Relaxed crystal structures

Ca4Mg3FeSi8O24 (P1), relaxed in r2SCAN+U:
{"group": "P1", "cell": {"a": 5.262, "b": 6.609, "c": 13.271, "alpha": 90.67, "beta": 101.31, "gamma": 101.54}, "sites": [["Ca", "1a", 0, 0, 0], ["Ca", "1a", 0.1991, 0.3969, 0.7018], ["Ca", "1a", 0.4931, 0.9942, 0.5006], ["Ca", "1a", 0.7003, 0.3942, 0.1991], ["Mg", "1a", 0.3057, 0.6054, 0.3041], ["Mg", "1a", 0.3957, 0.7893, 0.8969], ["Mg", "1a", 0.8039, 0.6058, 0.8061], ["Fe", "1a", 0.8954, 0.7893, 0.3967], ["Si", "1a", 0.0589, 0.5053, 0.0408], ["Si", "1a", 0.1409, 0.8908, 0.6637], ["Si", "1a", 0.2375, 0.0771, 0.2523], ["Si", "1a", 0.4658, 0.3181, 0.9474], ["Si", "1a", 0.5558, 0.5023, 0.5421], ["Si", "1a", 0.6418, 0.8888, 0.1587], ["Si", "1a", 0.7332, 0.0778, 0.7551], ["Si", "1a", 0.9647, 0.3175, 0.4483], ["O", "1a", 0.0595, 0.6703, 0.9532], ["O", "1a", 0.0836, 0.585, 0.1565], ["O", "1a", 0.1179, 0.8053, 0.5492], ["O", "1a", 0.1407, 0.7263, 0.7515], ["O", "1a", 0.2405, 0.9024, 0.3348], ["O", "1a", 0.2668, 0.3268, 0.5185], ["O", "1a", 0.288, 0.3658, 0.0347], ["O", "1a", 0.3357, 0.0861, 0.9069], ["O", "1a", 0.3648, 0.3095, 0.293], ["O", "1a", 0.4153, 0.031, 0.1649], ["O", "1a", 0.4285, 0.0674, 0.6865], ["O", "1a", 0.4715, 0.4941, 0.8652], ["O", "1a", 0.5476, 0.6654, 0.4538], ["O", "1a", 0.5857, 0.5822, 0.658], ["O", "1a", 0.6164, 0.8106, 0.0429], ["O", "1a", 0.6354, 0.72, 0.2443], ["O", "1a", 0.7277, 0.9008, 0.8368], ["O", "1a", 0.7703, 0.3295, 0.0168], ["O", "1a", 0.7841, 0.3634, 0.5342], ["O", "1a", 0.8353, 0.0849, 0.4076], ["O", "1a", 0.8652, 0.3095, 0.7959], ["O", "1a", 0.9105, 0.0299, 0.6677], ["O", "1a", 0.9316, 0.0628, 0.184], ["O", "1a", 0.9707, 0.4906, 0.3643]]}

MgFeSnO4 (P4122), relaxed in r2SCAN+U:
{"group": "P4_122", "cell": {"a": 6.142, "c": 8.739}, "sites": [["Mg", "4a", 0, 0.2395, 0], ["Sn", "4b", 0.5, 0.2409, 0], ["Fe", "4c", 0.2375, 0.2375, 0.375], ["O", "8d", 0.9819, 0.2538, 0.2388], ["O", "8d", 0.5225, 0.2545, 0.2382]]}

MgFeSb4O12 (Cmmm), relaxed in r2SCAN+U:
{"group": "Cmmm", "cell": {"a": 6.612, "b": 6.619, "c": 9.328}, "sites": [["Fe", "2a", 0, 0, 0], ["Mg", "2c", 0.5, 0, 0.5], ["Sb", "4k", 0, 0, 0.3337], ["Sb", "4l", 0, 0.5, 0.1692], ["O", "4g", 0.312, 0, 0], ["O", "4j", 0, 0.1898, 0.5], ["O", "8o", 0.3013, 0, 0.3286], ["O", "8n", 0, 0.1999, 0.1753]]}

MgFeV4O12 (P2/m), relaxed in r2SCAN+U:
{"group": "P2/m", "cell": {"a": 9.301, "b": 3.473, "c": 6.727, "beta": 111.17}, "sites": [["Fe", "1a", 0, 0, 0], ["Mg", "1e", 0.5, 0.5, 0], ["V", "2m", 0.8027, 0, 0.3396], ["V", "2n", 0.3061, 0.5, 0.3435], ["O", "2m", 0.9596, 0, 0.2739], ["O", "2n", 0.4614, 0.5, 0.2767], ["O", "2m", 0.651, 0, 0.1122], ["O", "2n", 0.1541, 0.5, 0.1158], ["O", "2m", 0.3066, 0, 0.4368], ["O", "2n", 0.8061, 0.5, 0.4317]]}

MgFeIn4O8 (P2221), relaxed in r2SCAN+U:
{"group": "P222_1", "cell": {"a": 6.31, "b": 6.339, "c": 8.872}, "sites": [["Fe", "2c", 0, 0.2381, 0.25], ["Mg", "2a", 0.2372, 0, 0], ["In", "2d", 0.5, 0.2376, 0.25], ["In", "2b", 0.2377, 0.5, 0], ["In", "4e", 0.2526, 0.2488, 0.625], ["O", "4e", 0.9872, 0.2441, 0.4878], ["O", "4e", 0.7513, 0.9893, 0.7358], ["O", "4e", 0.5273, 0.2449, 0.494], ["O", "4e", 0.7491, 0.5218, 0.7445]]}

MgZn2FeSn2O8 (P2221), relaxed in r2SCAN+U:
{"group": "P222_1", "cell": {"a": 6.159, "b": 6.139, "c": 8.599}, "sites": [["Fe", "2c", 0, 0.2322, 0.25], ["Mg", "2a", 0.2322, 0, 0], ["Sn", "2d", 0.5, 0.2332, 0.25], ["Sn", "2b", 0.2346, 0.5, 0], ["Zn", "4e", 0.2541, 0.2515, 0.6248], ["O", "4e", 0.9877, 0.2533, 0.4947], ["O", "4e", 0.7418, 0.9915, 0.7423], ["O", "4e", 0.5261, 0.2538, 0.4908], ["O", "4e", 0.7389, 0.5207, 0.7407]]}

MgCd2FeSn2O8 (P2221), relaxed in r2SCAN+U:
{"group": "P222_1", "cell": {"a": 6.421, "b": 6.324, "c": 8.851}, "sites": [["Fe", "2c", 0, 0.2379, 0.25], ["Mg", "2a", 0.2426, 0, 0], ["Sn", "2d", 0.5, 0.2392, 0.25], ["Sn", "2b", 0.2455, 0.5, 0], ["Cd", "4e", 0.2452, 0.2476, 0.6227], ["O", "4e", 0.9636, 0.2554, 0.4872], ["O", "4e", 0.739, 0.9711, 0.7357], ["O", "4e", 0.5307, 0.256, 0.4852], ["O", "4e", 0.735, 0.5293, 0.7339]]}

Mg2CdFeSb8O24 (Pmmm), relaxed in r2SCAN+U:
{"group": "Pmmm", "cell": {"a": 6.663, "b": 6.659, "c": 9.378}, "sites": [["Fe", "1a", 0, 0, 0], ["Cd", "1f", 0.5, 0.5, 0], ["Mg", "1d", 0.5, 0, 0.5], ["Mg", "1g", 0, 0.5, 0.5], ["Sb", "2q", 0, 0, 0.334], ["Sb", "2t", 0.5, 0.5, 0.3363], ["Sb", "2r", 0, 0.5, 0.1703], ["Sb", "2s", 0.5, 0, 0.1715], ["O", "2i", 0.3143, 0, 0], ["O", "2k", 0.1798, 0.5, 0], ["O", "2n", 0, 0.1891, 0.5], ["O", "2p", 0.5, 0.3106, 0.5], ["O", "4w", 0.3001, 0, 0.3293], ["O", "4x", 0.1992, 0.5, 0.3286], ["O", "4u", 0, 0.1997, 0.1761], ["O", "4v", 0.5, 0.2946, 0.1854]]}

MgCd2FeSn2O8 (P2221), relaxed in HSE06:
{"group": "P222_1", "cell": {"a": 6.408, "b": 6.32, "c": 8.846}, "sites": [["Fe", "2c", 0, 0.2382, 0.25], ["Mg", "2a", 0.2425, 0, 0], ["Sn", "2d", 0.5, 0.2403, 0.25], ["Sn", "2b", 0.2451, 0.5, 0], ["Cd", "4e", 0.246, 0.2473, 0.6231], ["O", "4e", 0.964, 0.2563, 0.4872], ["O", "4e", 0.7387, 0.9697, 0.7364], ["O", "4e", 0.5304, 0.2572, 0.4846], ["O", "4e", 0.7345, 0.5286, 0.7332]]}

MgCd2FeSn2O8 (C2), relaxed in r2SCAN+U:
{"group": "C2", "cell": {"a": 9.008, "b": 9.01, "c": 8.86, "beta": 90.31}, "sites": [["Fe", "4c", 0.8794, 0.12, 0.6255], ["Mg", "4c", 0.1199, 0.8796, 0.1247], ["Sn", "4c", 0.1291, 0.3719, 0.6252], ["Sn", "4c", 0.8715, 0.6296, 0.1248], ["Cd", "2a", 0, 0.2483, 0], ["Cd", "2b", 0, 0.7553, 0.5], ["Cd", "4c", 0.7535, -0.0014, 0.2489], ["O", "4c", 0.8553, 0.1105, 0.8627], ["O", "4c", 0.8899, 0.8553, 0.1122], ["O", "4c", 0.146, 0.8847, 0.3599], ["O", "4c", 0.1159, 0.1461, 0.6102], ["O", "4c", 0.1378, 0.3948, 0.8612], ["O", "4c", 0.6064, 0.1372, 0.1088], ["O", "4c", 0.8687, 0.6045, 0.3574], ["O", "4c", 0.3965, 0.8678, 0.6098]]}

MgCd2FeSn2O8 (Pmc21), relaxed in r2SCAN+U:
{"group": "Pmc2_1", "cell": {"a": 3.109, "b": 11.107, "c": 9.385}, "sites": [["Cd", "2a", 0, 0.393, 0.7682], ["Cd", "2b", 0.5, 0.1068, 0.256], ["Sn", "2a", 0, 0.8664, 0.4234], ["Sn", "2a", 0, 0.3715, 0.4368], ["Mg", "2b", 0.5, 0.6487, 0.5795], ["Fe", "2b", 0.5, 0.1398, 0.5851], ["O", "2a", 0, 0.9309, 0.2196], ["O", "2b", 0.5, 0.5911, 0.7923], ["O", "2a", 0, 0.2175, 0.1186], ["O", "2b", 0.5, 0.2576, 0.8756], ["O", "2a", 0, 0.5463, 0.4991], ["O", "2b", 0.5, 0.9767, 0.4744], ["O", "2a", 0, 0.1903, 0.4264], ["O", "2b", 0.5, 0.3414, 0.5911]]}

MgCd2FeSn2O8 (C2/m), relaxed in r2SCAN+U:
{"group": "C2/m", "cell": {"a": 10.897, "b": 6.375, "c": 6.267, "beta": 124.24}, "sites": [["Fe", "2a", 0, 0, 0], ["Mg", "2c", 0, 0, 0.5], ["Sn", "4f", 0.25, 0.25, 0.5], ["Cd", "4i", 0.6095, 0, 0.8637], ["O", "8j", 0.9753, 0.2186, 0.722], ["O", "4i", 0.7593, 0, 0.2878], ["O", "4i", 0.7528, 0, 0.7202]]}

Mg2Cd5FeSn4O16 (P2), relaxed in r2SCAN+U:
{"group": "P2", "cell": {"a": 6.472, "b": 6.334, "c": 8.928, "beta": 89.27}, "sites": [["Fe", "1a", 0, 0.2365, 0], ["Cd", "1b", 0, 0.7657, 0.5], ["Mg", "2e", 0.2483, 0.0003, 0.7541], ["Sn", "1c", 0.5, 0.239, 0], ["Sn", "1d", 0.5, 0.7607, 0.5], ["Sn", "2e", 0.2498, 0.4988, 0.7534], ["Cd", "2e", 0.2434, 0.2492, 0.3697], ["Cd", "2e", 0.7545, 0.751, 0.8756], ["O", "2e", 0.9619, 0.2554, 0.2363], ["O", "2e", 0.0476, 0.745, 0.7557], ["O", "2e", 0.7278, 0.9812, 0.4807], ["O", "2e", 0.2625, 0.0304, 0.9873], ["O", "2e", 0.5283, 0.2555, 0.2331], ["O", "2e", 0.4757, 0.7418, 0.7335], ["O", "2e", 0.7286, 0.5236, 0.4796], ["O", "2e", 0.2669, 0.4678, 0.985]]}

Mg2Cd5FeSn4O16 (P1), relaxed in r2SCAN+U:
{"group": "P1", "cell": {"a": 6.427, "b": 6.382, "c": 8.929, "alpha": 89.91, "beta": 89.18, "gamma": 90.13}, "sites": [["Mg", "1a", 0, 0.2365, 0], ["Cd", "1a", 0.0009, 0.7627, 0.5007], ["Fe", "1a", 0.2474, -0.0014, 0.754], ["Mg", "1a", 0.755, -0.0011, 0.2459], ["Sn", "1a", 0.5014, 0.2382, 0.0003], ["Sn", "1a", 0.5021, 0.7557, 0.4997], ["Sn", "1a", 0.2489, 0.4956, 0.7538], ["Sn", "1a", 0.7541, 0.4957, 0.2466], ["Cd", "1a", 0.2435, 0.2481, 0.3706], ["Cd", "1a", 0.7582, 0.2456, 0.628], ["Cd", "1a", 0.7524, 0.7503, 0.8795], ["Cd", "1a", 0.2486, 0.7477, 0.1225], ["O", "1a", 0.9638, 0.2533, 0.2366], ["O", "1a", 0.0344, 0.2589, 0.7646], ["O", "1a", 0.0442, 0.7375, 0.7564], ["O", "1a", 0.955, 0.7435, 0.2442], ["O", "1a", 0.7292, 0.9775, 0.4803], ["O", "1a", 0.2754, 0.979, 0.5197], ["O", "1a", 0.2568, 0.0321, 0.9888], ["O", "1a", 0.7435, 0.0331, 0.0117], ["O", "1a", 0.529, 0.2535, 0.232], ["O", "1a", 0.4762, 0.2612, 0.7693], ["O", "1a", 0.4793, 0.7319, 0.7331], ["O", "1a", 0.5267, 0.7385, 0.2655], ["O", "1a", 0.73, 0.5201, 0.4786], ["O", "1a", 0.2711, 0.5221, 0.5194], ["O", "1a", 0.2605, 0.4615, 0.9874], ["O", "1a", 0.7418, 0.4633, 0.0152]]}

Mg2Cd5FeSn4O16 (C2), relaxed in r2SCAN+U:
{"group": "C2", "cell": {"a": 9.054, "b": 9.063, "c": 8.939, "beta": 90.75}, "sites": [["Cd", "4c", 0.8777, 0.12, 0.6255], ["Mg", "4c", 0.121, 0.8777, 0.1228], ["Sn", "4c", 0.1289, 0.3768, 0.6254], ["Sn", "4c", 0.8746, 0.6308, 0.1252], ["Cd", "2a", 0, 0.2505, 0], ["Fe", "2b", 0, 0.7614, 0.5], ["Cd", "4c", 0.7511, 0.9987, 0.2423], ["O", "4c", 0.8496, 0.1062, 0.8786], ["O", "4c", 0.8905, 0.8551, 0.1125], ["O", "4c", 0.142, 0.8694, 0.3662], ["O", "4c", 0.1205, 0.1535, 0.6269], ["O", "4c", 0.1361, 0.3974, 0.8582], ["O", "4c", 0.6055, 0.1384, 0.1067], ["O", "4c", 0.8806, 0.61, 0.3587], ["O", "4c", 0.3955, 0.877, 0.6062]]}
